Relaxed structures from a DFT study of interstitial C in In4AsP3 (P-43m)

They can include metastable forms and reference structures, such as a clean host or a free molecule. Learned potentials proposed many of the starting structures, and made any amorphous part.

A periodic cell (As12CIn48P36, charge +2), relaxed in r2SCAN+rVV10:
97
Lattice="5.9341 11.8683 5.9341 5.9341 5.9341 -11.8683 -5.9341 11.8683 -5.9341" pbc="T T T"
As 0.003 17.809 -17.791
In 1.519 16.262 -13.413
P 2.965 14.838 -11.866
As 0.053 17.76 -11.843
P 3.025 20.705 -11.835
In 4.129 10.639 -10.671
In 1.436 13.438 -10.385
In 4.427 16.308 -10.376
In 7.435 13.416 -10.345
In -1.524 16.278 -10.347
In 1.498 19.319 -10.318
In 4.463 22.23 -10.338
C 6.3 8.628 -9.107
P 2.891 11.93 -8.893
P -0.017 14.858 -8.877
P 5.937 14.862 -8.901
P 2.972 17.797 -8.904
P 5.934 20.74 -8.904
P 0 20.764 -8.875
P 2.965 23.722 -8.907
P 5.929 26.68 -8.904
P 5.295 9.548 -8.284
In 1.461 10.346 -7.455
In -1.5 13.355 -7.451
In 4.439 13.405 -7.464
In 7.407 22.235 -7.482
In 1.523 16.298 -7.434
In 7.456 16.309 -7.436
In 4.421 19.303 -7.434
In 1.512 22.233 -7.426
In 4.418 25.229 -7.442
In 4.157 7.142 -7.189
In 7.755 10.574 -7.223
P 8.852 20.721 -5.979
P 2.905 8.905 -5.884
As 0.004 11.866 -5.93
As 5.93 11.89 -5.913
P -2.939 14.835 -5.945
P 2.975 14.823 -5.938
P 8.907 14.829 -5.943
As 0.021 17.805 -5.932
As 5.93 17.794 -5.939
P 2.967 20.764 -5.936
As 5.929 23.73 -5.938
P 2.968 26.698 -5.939
In -4.311 13.299 -4.473
In 1.452 7.408 -4.373
In -1.492 10.335 -4.446
In 4.441 10.337 -4.4
In 1.523 13.363 -4.432
In 7.464 13.406 -4.394
In -1.457 16.27 -4.446
In 4.422 16.295 -4.433
In 10.384 16.267 -4.438
In 1.518 19.312 -4.421
In 7.387 19.316 -4.419
In 4.408 22.235 -4.436
P 2.966 5.929 -2.957
P -2.922 11.834 -2.957
P 2.975 11.855 -2.974
P 0.026 14.826 -2.97
P 5.909 14.823 -2.969
P -2.906 17.835 -3.02
P 2.966 17.792 -2.972
P 8.851 17.752 -3.014
P 0.02 20.787 -2.973
P 5.901 20.767 -2.969
P 2.964 23.738 -2.968
P -0.005 8.911 -2.948
In 1.518 4.384 -1.531
In 4.429 7.422 -1.492
In -1.522 7.455 -1.523
In 1.527 10.354 -1.502
In -1.451 13.346 -1.526
In 4.423 13.357 -1.501
In 1.52 16.291 -1.505
In 7.402 16.255 -1.497
In -1.46 19.339 -1.507
In 4.409 19.295 -1.505
In 1.517 22.236 -1.502
As 0.053 5.96 -0.035
P 2.978 8.892 0.003
As 0.029 11.859 0.005
As 5.934 11.864 0.002
P 2.972 14.827 -0.005
As 0.004 17.793 -0.006
As 5.924 17.797 -0.003
P 2.964 20.763 -0.002
In 4.433 10.36 1.506
In 1.527 13.372 1.506
In 7.443 13.367 1.499
In 4.418 16.291 1.499
In 1.51 19.3 1.499
P 5.933 14.831 2.949
P 2.979 11.864 2.967
P 2.968 17.798 2.964
In 4.454 13.365 4.403

A periodic cell (As12CIn48P36, atomic moments summing to 1 μB), relaxed in r2SCAN+rVV10:
97
Lattice="5.9341 11.8683 5.9341 5.9341 5.9341 -11.8683 -5.9341 11.8683 -5.9341" pbc="T T T"
As 0.023 17.781 -17.752
In 1.534 19.293 -16.261
P 0.022 14.805 -14.813
P 2.993 17.786 -14.8
P 2.962 11.943 -14.717
In 1.522 16.279 -13.357
In 4.454 13.435 -13.295
P -2.962 14.826 -11.852
As 0.012 17.795 -11.863
P 2.977 20.764 -11.857
P 2.981 8.894 -11.833
As 0.005 11.872 -11.821
As 5.965 11.883 -11.835
P 2.979 14.866 -11.803
In -1.501 16.295 -10.352
In 4.455 22.224 -10.373
In 4.452 10.363 -10.346
In 1.521 13.377 -10.326
In 7.466 13.39 -10.325
In 4.457 16.323 -10.325
In 1.517 19.305 -10.348
In 7.326 19.155 -10.065
P 5.951 8.891 -8.891
P 2.979 11.854 -8.884
P -0.002 14.833 -8.886
P 5.946 14.833 -8.869
P 2.972 17.809 -8.876
P 0.015 20.776 -8.9
P 3.001 23.714 -8.885
P 8.935 17.702 -8.761
P 5.882 20.796 -8.805
In 4.44 7.411 -7.457
In 1.51 10.336 -7.45
In -1.527 13.361 -7.461
In 7.46 10.357 -7.442
In 4.431 13.366 -7.427
In 1.507 16.292 -7.43
In 4.371 19.33 -7.382
In 10.387 19.297 -7.382
In 7.45 22.231 -7.382
In 1.466 22.286 -7.423
In 4.438 25.23 -7.416
In 7.472 16.198 -7.348
P 2.967 8.856 -5.965
As -0.023 11.837 -5.974
As 5.948 17.805 -5.958
P -2.964 8.895 -5.919
As 5.952 11.856 -5.936
P -2.937 14.808 -5.901
P 2.971 14.832 -5.927
P 8.984 14.755 -5.908
As 0.003 17.811 -5.933
P 2.929 20.824 -5.921
In 4.444 10.299 -4.485
In 1.478 13.345 -4.475
In 4.446 16.315 -4.45
In 1.511 7.435 -4.422
In -1.499 10.354 -4.415
In 7.504 13.327 -4.436
In -1.51 16.302 -4.439
In 10.379 16.264 -4.396
In 7.439 19.29 -4.417
In 1.493 19.352 -4.442
In 4.42 22.228 -4.398
P 2.937 11.779 -3.081
P 6.018 14.857 -3.059
P 2.977 5.935 -2.956
P -0.04 14.801 -3.033
P -2.939 17.801 -2.952
P 8.901 17.777 -2.963
P 2.985 17.857 -3.037
P 5.929 20.745 -2.96
P 0.001 20.79 -2.97
P 2.931 23.737 -2.981
P 0.013 8.903 -2.95
P 0.096 2.957 -2.836
In 4.387 13.399 -1.795
In 1.554 16.248 -1.697
In 4.441 7.451 -1.513
In 1.536 10.36 -1.495
In -1.487 13.384 -1.488
In 7.447 16.273 -1.491
In -1.419 19.256 -1.5
In 4.412 19.299 -1.494
In 1.508 22.226 -1.493
In 1.581 4.44 -1.427
C 2.95 14.807 -0.911
As 5.832 11.969 -0.068
P 2.984 8.9 0.012
As 0.041 11.886 0.023
As 0.112 17.704 -0.029
As 5.926 17.785 0.013
P 3.237 14.589 0.746
In 4.431 10.396 1.495
In 7.396 13.381 1.488
In 1.521 19.285 1.508
In 4.591 16.448 1.795

A periodic cell (As12CIn48P36, charge -1, atomic moments summing to 0.5 μB), relaxed in r2SCAN+rVV10:
97
Lattice="5.9341 11.8683 5.9341 5.9341 5.9341 -11.8683 -5.9341 11.8683 -5.9341" pbc="T T T"
In 1.479 19.319 -16.275
P 2.986 23.733 -14.786
P 2.972 11.786 -14.684
P -0.082 14.894 -14.722
P 2.905 17.951 -14.66
In 4.44 13.377 -13.322
In 1.476 16.331 -13.295
In 4.442 19.402 -13.265
As 0.012 11.875 -11.886
P 3.06 8.816 -11.844
As 5.929 11.86 -11.798
P 2.96 14.847 -11.83
As -0.027 17.834 -11.785
As 5.956 17.837 -11.814
P 2.982 20.84 -11.765
In 4.408 10.345 -10.313
In 1.482 13.378 -10.344
In 7.457 13.367 -10.32
In -1.551 16.315 -10.305
In 4.434 16.309 -10.341
In 1.51 19.339 -10.308
In 7.472 19.34 -10.314
In 4.488 22.304 -10.311
In 7.405 25.246 -10.073
P 0.097 8.931 -9.02
P 2.99 5.915 -8.873
P 5.925 8.902 -8.854
P 2.919 11.846 -8.882
P -2.969 11.914 -8.938
P -0.031 14.826 -8.878
P 5.935 14.833 -8.884
P 2.965 17.801 -8.871
P 5.947 20.778 -8.854
P 2.969 23.756 -8.863
In 4.419 13.337 -7.465
In 4.408 7.445 -7.398
In 1.451 10.352 -7.39
In 7.451 10.357 -7.404
In -1.531 13.359 -7.409
In 1.494 16.277 -7.438
In 7.459 16.294 -7.44
In 4.429 19.309 -7.416
In 1.504 22.238 -7.415
In 4.372 25.275 -7.37
In 7.481 22.141 -7.337
As -5.813 11.775 -5.958
P 2.938 14.764 -5.97
As -0.047 17.785 -5.972
P 2.931 3.016 -5.903
P 2.936 8.907 -5.9
As -0.089 11.824 -5.857
As 5.93 11.869 -5.919
P -2.986 14.841 -5.911
P 8.916 14.838 -5.921
As 5.948 17.787 -5.93
P 2.966 20.773 -5.915
P -2.425 8.424 -5.172
In 4.44 16.194 -4.507
In 1.462 19.285 -4.468
In 1.379 7.481 -4.441
In 4.407 10.373 -4.407
In 1.464 13.355 -4.413
In 7.454 13.376 -4.415
In -1.516 16.294 -4.407
In 10.381 16.318 -4.433
In 7.512 19.264 -4.438
In 4.438 22.27 -4.435
In -1.538 10.477 -4.107
P 2.922 17.669 -3.132
P -0.011 3.008 -2.976
P 2.881 5.965 -2.976
P 5.956 14.839 -2.966
P -0.009 20.758 -2.996
P 5.913 8.919 -2.933
P 2.962 11.887 -2.938
P 0.001 14.858 -2.93
P 0.064 8.943 -2.813
In 4.365 19.32 -1.887
In 1.639 22.119 -1.585
In 1.482 4.439 -1.48
In 4.375 7.44 -1.523
In 4.435 13.402 -1.505
In 1.527 16.325 -1.479
In 7.397 16.348 -1.464
In -1.466 19.32 -1.481
In 1.566 10.385 -1.408
C 3.029 20.673 -0.871
As 5.816 17.915 -0.108
As 5.932 11.893 0.012
P 2.983 14.856 0.022
P 2.994 8.892 0.057
As 0.081 17.881 0.064
In 4.446 10.367 1.52
In 7.428 13.419 1.518
In 4.42 16.387 1.497
P 2.998 11.871 2.987
In 4.531 13.326 4.432

A periodic cell (As12CIn48P36, charge +1, atomic moments summing to 0.5 μB), relaxed in r2SCAN+rVV10:
97
Lattice="5.9341 11.8683 5.9341 5.9341 5.9341 -11.8683 -5.9341 11.8683 -5.9341" pbc="T T T"
C 1.468 19.321 -15.145
P 0.023 14.877 -14.815
P 2.639 18.123 -14.59
In 4.417 25.257 -13.373
In 4.425 19.423 -13.254
In 1.444 16.276 -13.229
As 0.024 11.881 -11.88
P 3.014 14.834 -11.851
As 5.895 17.805 -11.867
As 5.93 23.769 -11.855
P 3.02 8.888 -11.846
As 5.923 11.852 -11.844
As -0.017 17.812 -11.741
P 3.005 20.838 -11.713
In 1.622 13.293 -10.385
In 7.419 13.384 -10.351
In 4.636 10.152 -10.297
In -1.543 16.298 -10.301
In 4.426 16.309 -10.32
In 1.514 19.34 -10.283
In 4.479 22.307 -10.253
P 0.103 14.82 -8.991
P 2.98 5.973 -8.88
P -0.006 8.929 -8.916
P 3.084 11.756 -8.912
P 8.869 11.869 -8.881
P 5.927 14.837 -8.875
P 2.976 17.811 -8.863
P 5.98 20.794 -8.858
P 2.97 23.803 -8.857
P 6.214 8.618 -8.631
In -1.393 13.36 -7.595
In 1.483 10.395 -7.45
In 4.416 13.369 -7.433
In 1.506 16.282 -7.44
In 7.432 16.313 -7.432
In 4.447 19.329 -7.436
In 1.503 22.268 -7.434
In 7.5 22.253 -7.415
In 4.442 25.295 -7.411
In 4.372 7.398 -7.29
In 7.509 10.412 -7.29
P -2.803 15.037 -6.265
As -0.022 5.988 -5.953
As -0.043 17.779 -5.973
P 2.96 20.779 -5.959
P 2.959 3.005 -5.919
P -3.006 8.972 -5.946
P 2.941 8.981 -5.918
As -0.045 11.9 -5.919
As 5.924 11.91 -5.888
P 2.962 14.838 -5.923
P 8.923 14.879 -5.925
As 5.936 17.818 -5.92
In -4.418 13.425 -5.404
In 1.395 7.587 -4.458
In 1.494 19.28 -4.504
In 4.432 22.232 -4.473
In 4.418 10.397 -4.387
In -1.755 10.603 -4.395
In 1.482 13.399 -4.421
In 7.458 13.428 -4.411
In -1.538 16.311 -4.406
In 4.42 16.315 -4.418
In 10.378 16.334 -4.383
In 7.444 19.327 -4.423
P 2.919 6.071 -3.053
P -0.049 20.713 -3.068
P -2.96 5.963 -2.98
P -0.153 9.051 -3
P 2.937 11.898 -2.955
P -0.036 14.853 -2.959
P 5.932 14.867 -2.954
P 2.949 17.839 -2.98
P 2.969 23.745 -3.023
P 5.919 8.936 -2.933
In 1.453 4.581 -1.656
In 1.507 22.139 -1.679
In -1.498 7.455 -1.517
In 4.393 7.469 -1.506
In 1.459 10.384 -1.525
In 4.412 13.404 -1.512
In 1.484 16.34 -1.524
In 7.435 16.333 -1.498
In 4.407 19.363 -1.518
P 2.908 8.909 -0.02
As 5.905 11.887 -0.007
P 2.938 14.866 -0.03
In 4.385 10.369 1.464
In 1.461 13.416 1.46
In 7.421 13.392 1.479
In 4.399 16.333 1.459
In 1.51 19.347 1.503
P 2.886 11.863 2.887
P 5.909 14.872 2.915
In 4.314 13.414 4.275
As 5.775 11.731 5.641

A periodic cell (As6CIn24P18, charge +2), relaxed in r2SCAN+rVV10:
49
Lattice="-5.9341 -5.9341 5.9341 -5.9341 5.9341 5.9341 -5.9341 0 -11.8683" pbc="T T T"
In -7.769 1.13 -7.054
As -11.805 0.052 -5.988
As -11.834 -5.859 -5.861
P -8.822 -2.927 -5.947
As -5.816 -0.026 -5.902
P -8.973 2.998 -5.877
In -10.157 -4.432 -4.428
In -7.337 -1.532 -4.4
In -13.354 4.44 -4.434
In -10.399 1.516 -4.335
P -12.825 -2.97 -2.967
C -11.215 -2.984 -2.969
P -8.832 0.007 -3.015
P -2.951 -0.002 -2.953
P -5.95 2.945 -2.993
P -11.886 2.993 -2.941
In -10.161 -1.52 -1.51
In -4.403 -1.52 -1.514
In -13.33 1.489 -1.498
In -7.416 1.502 -1.487
In -10.309 4.401 -1.54
As -11.807 -0.07 -0.076
P -8.825 -3.005 0.016
As -5.899 -0.003 -0.005
P -8.885 2.957 -0.009
In -10.308 -4.389 1.548
In -13.322 -1.512 1.474
In -7.425 -1.468 1.502
In -10.341 1.477 1.471
In -4.476 1.542 1.538
In -7.456 4.452 1.485
P -3.034 -0.052 2.948
P -5.982 -2.972 2.966
P -14.752 -0.028 2.986
P -8.897 -0.002 2.961
P -11.819 2.92 2.972
P -5.959 3.013 2.965
In -7.43 -4.442 4.438
In -4.46 -1.6 4.418
In -10.405 -1.505 4.356
In -13.304 1.48 4.444
In -7.451 1.541 4.39
In -4.487 4.448 4.443
P -8.968 -2.993 5.883
As -11.824 -0.018 5.948
P -8.876 2.979 5.942
In -7.791 -1.124 7.072
In -10.398 1.579 7.428
P -8.97 0.069 8.943

A periodic cell (As6CIn24P18, charge +1, atomic moments summing to 0.5 μB), relaxed in r2SCAN+rVV10:
49
Lattice="-5.9341 -5.9341 5.9341 -5.9341 5.9341 5.9341 -5.9341 0 -11.8683" pbc="T T T"
P -8.894 -0.064 -8.793
In -7.445 1.548 -7.414
In -10.362 -1.576 -7.346
As -5.932 0 -5.967
P -8.876 -2.957 -5.85
As -11.865 0.019 -5.929
P -8.907 3.007 -5.933
In -10.376 -4.419 -4.411
In -7.408 -1.465 -4.4
In -10.343 1.541 -4.425
In -13.164 -1.199 -4.057
P -2.986 -0.067 -3.104
P -8.876 0.034 -2.968
P -11.864 3.004 -2.99
P -11.77 -2.938 -2.856
P -14.883 0.126 -2.848
In -7.417 1.569 -1.562
In -4.381 -1.511 -1.542
In -13.336 1.604 -1.45
In -10.345 4.444 -1.534
In -16.326 -1.451 -1.439
In -10.242 -1.476 -1.438
As -5.897 0.039 -0.079
P -8.81 -2.985 0.009
As -11.836 0.023 -0.015
P -8.889 2.971 -0.05
In -10.363 -4.418 1.439
In -7.404 4.411 1.407
In -13.369 -1.457 1.48
In -7.386 -1.465 1.458
In -1.498 -1.456 1.495
In -10.35 1.546 1.478
In -4.626 1.3 1.766
P -11.854 -2.947 2.885
P -5.886 -2.924 2.917
P -8.842 0.051 2.896
P -14.823 0.018 2.961
P -11.842 2.979 2.964
P -5.953 3.024 3.003
In -7.49 -4.434 4.156
In -10.281 -1.519 4.272
In -13.31 1.48 4.412
In -7.462 1.528 4.444
C -8.924 -2.992 5.202
As -6.018 -5.821 5.892
As -11.755 -0.055 5.878
P -8.885 3.001 5.934
P -8.406 -3.3 6.741
In -10.343 1.524 7.401

A periodic cell (As12CIn48P36, charge +1, atomic moments summing to 0.5 μB), relaxed in r2SCAN+rVV10:
97
Lattice="5.9341 11.8683 5.9341 5.9341 5.9341 -11.8683 -5.9341 11.8683 -5.9341" pbc="T T T"
As 0.004 17.799 -17.777
In 1.514 19.31 -16.28
P 0.003 14.84 -14.829
P 2.912 11.987 -14.715
In 1.512 16.302 -13.372
In 4.447 13.458 -13.292
P -2.96 14.837 -11.87
As 0 17.808 -11.877
P 2.962 20.77 -11.871
P 2.973 8.904 -11.84
As -0.012 11.88 -11.846
P 2.955 14.875 -11.818
In 4.442 10.374 -10.351
In -1.503 16.304 -10.366
In 1.504 19.31 -10.363
In 4.43 22.243 -10.402
In 1.502 13.38 -10.343
In 7.459 13.382 -10.338
In 4.428 16.312 -10.326
In 7.217 19.063 -10.061
P 5.936 8.899 -8.9
P 2.967 11.867 -8.902
P -0.009 14.843 -8.901
P 5.941 14.834 -8.888
P 2.963 17.82 -8.889
P 5.899 20.819 -8.851
P 2.989 23.724 -8.902
P 8.941 17.721 -8.808
In 4.425 7.42 -7.466
In 1.502 10.355 -7.462
In 7.443 10.364 -7.45
In -1.536 13.381 -7.475
In 4.421 13.372 -7.444
In 7.461 16.21 -7.374
In 1.501 16.297 -7.443
In 4.379 19.333 -7.407
In 10.374 19.325 -7.398
In 7.447 22.234 -7.381
In 1.476 22.266 -7.444
In 4.432 25.244 -7.444
P 2.958 8.875 -5.976
As -0.037 11.852 -5.991
As 5.954 17.818 -5.973
P -2.971 8.923 -5.935
As 5.937 11.867 -5.946
P -2.939 14.823 -5.905
P 2.964 14.835 -5.944
P 8.965 14.773 -5.92
As 0.001 17.807 -5.938
P 2.936 20.812 -5.93
In 4.439 10.309 -4.49
In 1.465 13.357 -4.499
In 4.436 16.324 -4.483
In 1.516 7.453 -4.434
In -1.505 10.374 -4.426
In 7.474 13.342 -4.442
In -1.498 16.305 -4.425
In 10.355 16.292 -4.412
In 1.493 19.334 -4.443
In 7.427 19.304 -4.421
In 4.408 22.243 -4.413
P 2.908 11.786 -3.093
P 5.969 14.864 -3.05
P 2.973 5.944 -2.972
P -0.002 8.906 -2.967
P 5.938 8.908 -2.976
P -2.956 11.87 -2.955
P -0.001 14.813 -3.003
P -2.949 17.801 -2.958
P 2.994 17.838 -3.022
P 8.876 17.787 -2.966
P -0.002 20.788 -2.981
P 5.921 20.767 -2.974
P 2.921 23.754 -2.992
P 0.079 2.975 -2.876
In 4.38 13.35 -1.792
In 1.581 16.255 -1.635
In 4.441 7.445 -1.52
In 1.533 10.336 -1.514
In -1.512 13.403 -1.512
In 7.434 16.268 -1.498
In -1.437 19.266 -1.514
In 4.403 19.331 -1.509
In 1.495 22.244 -1.511
In 1.581 4.458 -1.438
C 2.971 14.788 -0.737
As 5.851 11.951 -0.078
As 0.016 5.952 0.017
P 2.976 8.89 -0.001
As -0.001 11.857 -0.026
As 0.103 17.728 -0.029
As 5.923 17.813 -0.009
P 3.409 14.488 0.826
In 4.439 10.377 1.464
In 7.406 13.391 1.461
In 1.496 19.338 1.487
In 4.625 16.593 1.862

A periodic cell (As6CIn24P18, charge +1, atomic moments summing to 0.5 μB), relaxed in r2SCAN+rVV10:
49
Lattice="-5.9341 -5.9341 5.9341 -5.9341 5.9341 5.9341 -5.9341 0 -11.8683" pbc="T T T"
In -7.734 1.181 -7.272
As -5.833 0.005 -5.985
P -8.84 -2.952 -5.926
As -11.872 0.012 -5.903
P -8.939 2.98 -5.94
As -11.865 -5.859 -5.803
In -7.342 -1.491 -4.461
In -10.122 -4.482 -4.361
In -10.377 1.537 -4.392
P -8.767 0.092 -3.055
P -12.668 -2.976 -2.972
C -11.021 -2.976 -2.979
P -2.969 0.001 -2.957
P -11.88 2.982 -2.961
In -10.097 -1.471 -1.614
In -10.296 4.391 -1.554
In -4.43 -1.523 -1.53
In -13.342 1.504 -1.501
In -7.374 1.549 -1.505
As -11.779 -0.075 -0.132
P -8.822 -2.979 -0.023
As -5.917 0 -0.008
P -8.875 2.956 -0.005
In -13.262 -1.564 1.414
In -10.298 -4.4 1.489
In -7.457 -1.455 1.506
In -1.536 -1.509 1.524
In -10.359 1.474 1.452
In -7.451 4.437 1.515
In -4.483 1.52 1.562
P -11.813 -2.977 2.931
P -11.845 2.937 2.934
P -6.069 -2.971 2.997
P -3.146 -0.152 2.973
P -14.68 -0.113 2.958
P -8.915 0.017 2.968
P -5.962 2.999 3.008
In -10.376 -1.495 4.4
In -13.314 1.474 4.417
In -7.457 1.512 4.433
In -7.481 -4.451 4.491
In -4.544 -1.644 4.493
In -4.506 4.475 4.484
P -8.914 2.974 5.937
P -8.972 -2.968 5.958
As -11.847 -0.012 5.955
In -7.782 -1.179 7.317
In -10.465 1.621 7.443
P -9.071 0.158 8.982

A periodic cell (As12CIn48P36, charge +1, atomic moments summing to 0.5 μB), relaxed in r2SCAN+rVV10:
97
Lattice="5.9341 11.8683 5.9341 5.9341 5.9341 -11.8683 -5.9341 11.8683 -5.9341" pbc="T T T"
As 0.052 17.876 -17.682
In 1.522 16.26 -13.393
As -0.001 11.878 -11.871
P 2.984 14.836 -11.864
As 0.032 17.782 -11.875
P 3.049 20.742 -11.865
In 4.151 10.657 -10.52
In 1.436 13.464 -10.38
In -1.523 16.307 -10.361
In 4.465 16.302 -10.384
In 1.526 19.331 -10.379
In 4.467 22.238 -10.357
P 5.184 8.897 -8.895
C 6.827 8.896 -8.903
P -2.949 11.871 -8.883
P 2.849 11.995 -8.857
P 5.964 14.849 -8.907
P -0.018 14.892 -8.887
P 2.993 17.808 -8.943
P 0.027 20.764 -8.911
P 5.95 20.751 -8.912
P 2.971 23.725 -8.923
P 5.944 26.678 -8.901
In 7.723 10.404 -7.511
In -1.469 13.369 -7.456
In 1.561 16.308 -7.459
In 4.434 19.305 -7.455
In 7.414 22.235 -7.464
In 4.414 25.23 -7.451
In 1.481 10.352 -7.445
In 4.473 13.386 -7.447
In 7.476 16.301 -7.443
In 1.526 22.227 -7.443
In 4.132 7.127 -7.29
As 6.001 11.777 -6.06
As 5.937 17.791 -5.957
P -2.949 8.896 -5.928
P 2.93 8.889 -5.917
As 0.011 11.866 -5.925
P 2.998 14.83 -5.949
P 8.925 14.824 -5.945
P -2.893 14.857 -5.948
As 0.082 17.828 -5.948
P 2.994 20.773 -5.943
P 8.865 20.761 -5.943
P 2.969 26.692 -5.933
In 4.491 10.334 -4.478
In 7.445 13.32 -4.493
In -1.409 16.309 -4.46
In 1.491 7.401 -4.399
In -1.448 10.306 -4.437
In -4.159 13.327 -4.374
In 1.547 13.366 -4.441
In 4.441 16.288 -4.435
In 10.383 16.269 -4.427
In 1.549 19.338 -4.407
In 7.399 19.305 -4.428
In 4.429 22.238 -4.427
P 0.015 2.961 -2.964
P -2.952 5.924 -2.954
P 3.003 11.825 -3.02
P 5.903 14.744 -3.022
P 0.046 14.824 -2.976
P 8.763 17.658 -3.015
P 2.988 17.791 -2.97
P -2.821 17.889 -3.036
P 5.921 20.765 -2.963
P 2.978 5.935 -2.941
P 0.03 8.875 -2.947
P -2.84 11.78 -2.904
P 0.067 20.822 -2.944
In 1.52 4.399 -1.503
In -1.497 7.439 -1.504
In 4.468 7.436 -1.503
In 1.564 10.341 -1.527
In -1.41 13.35 -1.485
In 4.422 13.321 -1.519
In 7.35 16.169 -1.509
In 1.541 16.282 -1.506
In 4.429 19.291 -1.5
In -1.423 19.358 -1.5
In 1.522 22.285 -1.441
As 0.046 5.951 0.008
P 3.02 8.908 -0.002
As 0.092 11.846 0.011
As 5.96 11.866 0
P 2.998 14.813 -0.007
As 0.036 17.797 -0.005
As 5.937 17.773 -0.004
In 1.548 7.481 1.51
In 4.466 10.371 1.522
In 1.565 13.369 1.53
In 7.46 13.364 1.518
In 4.43 16.283 1.513
In 1.533 19.298 1.511
P 3.026 11.878 3.003
In 4.481 13.387 4.471

A periodic cell (As6CIn24P18, charge +1, atomic moments summing to 0.5 μB), relaxed in r2SCAN+rVV10:
49
Lattice="-5.9341 -5.9341 5.9341 -5.9341 5.9341 5.9341 -5.9341 0 -11.8683" pbc="T T T"
As -5.93 -0.008 -11.767
P -8.927 -0.045 -8.849
In -10.388 -1.544 -7.377
In -7.477 1.502 -7.438
As -5.914 0.008 -5.952
P -8.869 -2.963 -5.89
As -11.857 -0.009 -5.872
P -8.894 2.988 -5.916
In -10.348 -4.392 -4.381
In -7.368 -1.528 -4.408
In -10.359 1.554 -4.426
In -13.365 -1.47 -4.337
In -13.351 4.401 -4.332
P -3 -0.027 -3.818
P -8.878 -0.003 -3.066
P -11.87 -2.962 -2.92
P -14.826 0.009 -2.877
P -11.826 2.968 -2.897
C -2.937 -0.005 -2.169
In -10.364 -1.399 -1.574
In -7.382 1.381 -1.6
In -7.376 -4.376 -1.533
In -10.289 4.451 -1.5
In -16.3 -1.468 -1.446
In -13.354 1.52 -1.45
In -4.314 -1.532 -1.277
P -8.812 -2.798 -0.123
P -8.882 2.814 -0.124
As -11.852 0.004 0.038
As -5.913 0.015 0.067
In -10.501 -4.064 1.205
In -7.24 4.082 1.266
In -13.383 -1.485 1.53
In -10.335 1.505 1.529
In -7.406 -1.505 1.578
In -4.43 1.503 1.609
P -11.851 -2.934 2.998
P -14.794 0.046 2.989
P -8.882 0.012 2.996
P -11.731 3.036 3.019
P -6.024 -3.028 3.084
P -5.945 2.942 3.082
In -10.329 -1.477 4.456
In -7.464 1.468 4.522
In -7.528 -4.408 4.678
As -11.86 0.027 5.96
P -8.963 -2.889 6.08
P -8.878 2.878 6.103
In -10.407 1.474 7.59

A periodic cell (As12CIn48P36, charge +1, atomic moments summing to 0.5 μB), relaxed in r2SCAN+rVV10:
97
Lattice="5.9341 11.8683 5.9341 5.9341 5.9341 -11.8683 -5.9341 11.8683 -5.9341" pbc="T T T"
As -0.004 17.782 -17.756
In 1.505 19.318 -16.283
P 2.965 11.886 -14.822
P 0.012 14.819 -14.772
P 2.955 17.792 -14.839
In 4.429 13.386 -13.357
In 4.417 25.205 -13.369
In 1.528 16.293 -13.339
As 5.922 11.862 -11.858
As -0.009 17.786 -11.86
P 2.978 20.76 -11.873
P 2.904 8.985 -11.756
As 0 11.885 -11.835
P 3.004 14.85 -11.829
In -1.52 16.245 -10.39
In 1.512 19.299 -10.377
In 4.409 22.245 -10.37
In 4.433 10.405 -10.3
In 1.525 13.389 -10.34
In 7.437 13.355 -10.35
In 4.47 16.306 -10.316
In 7.428 25.255 -10.342
P 2.96 5.928 -8.882
P 5.931 8.897 -8.886
P 2.991 11.919 -8.856
P -0.002 14.835 -8.898
P 6.046 14.904 -8.86
P 2.969 17.8 -8.902
P -0.003 20.745 -8.917
P 5.929 20.809 -8.88
P 2.971 23.721 -8.883
P -0.012 8.927 -8.85
C 8.917 17.798 -8.1
In 4.43 19.291 -7.452
In 1.517 22.2 -7.464
In 4.426 7.433 -7.429
In 1.523 10.391 -7.422
In 7.443 10.353 -7.435
In -1.508 13.376 -7.44
In 4.489 13.427 -7.438
In 1.513 16.285 -7.441
In 7.442 22.273 -7.419
In 4.411 25.23 -7.407
In 7.526 16.268 -7.232
In 10.273 19.34 -7.221
P 2.964 8.896 -5.933
As -0.011 11.872 -5.927
As 5.942 11.866 -5.933
P -2.989 14.827 -5.949
P 2.985 14.841 -5.935
As 0 17.794 -5.949
As 5.934 17.831 -5.9
P 2.99 20.779 -5.946
P 8.964 14.756 -5.835
In -1.522 16.288 -4.457
In 1.523 19.313 -4.467
In 1.5 7.44 -4.435
In 4.434 10.348 -4.443
In -1.521 10.36 -4.435
In 7.428 13.337 -4.388
In 1.508 13.384 -4.446
In 4.43 16.291 -4.424
In 10.384 16.277 -4.358
In 7.414 19.327 -4.359
In 4.432 22.231 -4.411
P 2.912 5.847 -3.022
P -0.016 8.896 -2.98
P 2.969 11.866 -2.996
P -0.003 14.847 -2.992
P 5.936 14.834 -2.967
P -2.966 17.784 -2.972
P 2.993 17.854 -3.011
P 0.005 20.732 -2.957
P 2.959 23.734 -2.96
In 4.427 7.316 -1.623
In 1.512 10.358 -1.557
In -1.524 13.383 -1.55
In 1.488 16.387 -1.607
In 1.445 4.384 -1.515
In 4.412 13.371 -1.543
In 7.43 16.291 -1.493
In 4.412 19.327 -1.479
In 1.488 22.251 -1.51
P 2.921 8.745 -0.153
P 3.008 14.979 -0.133
As -0.01 11.859 -0.043
As 5.936 11.869 -0.03
P 8.848 14.795 0.013
As 0.012 17.802 0.006
As 5.924 17.804 0.005
P 2.931 20.779 0.003
In 4.585 10.02 1.204
In 1.331 13.705 1.209
In 4.426 16.316 1.533
In 7.393 13.361 1.56
P 2.934 11.845 2.121
P 5.817 14.762 3.015
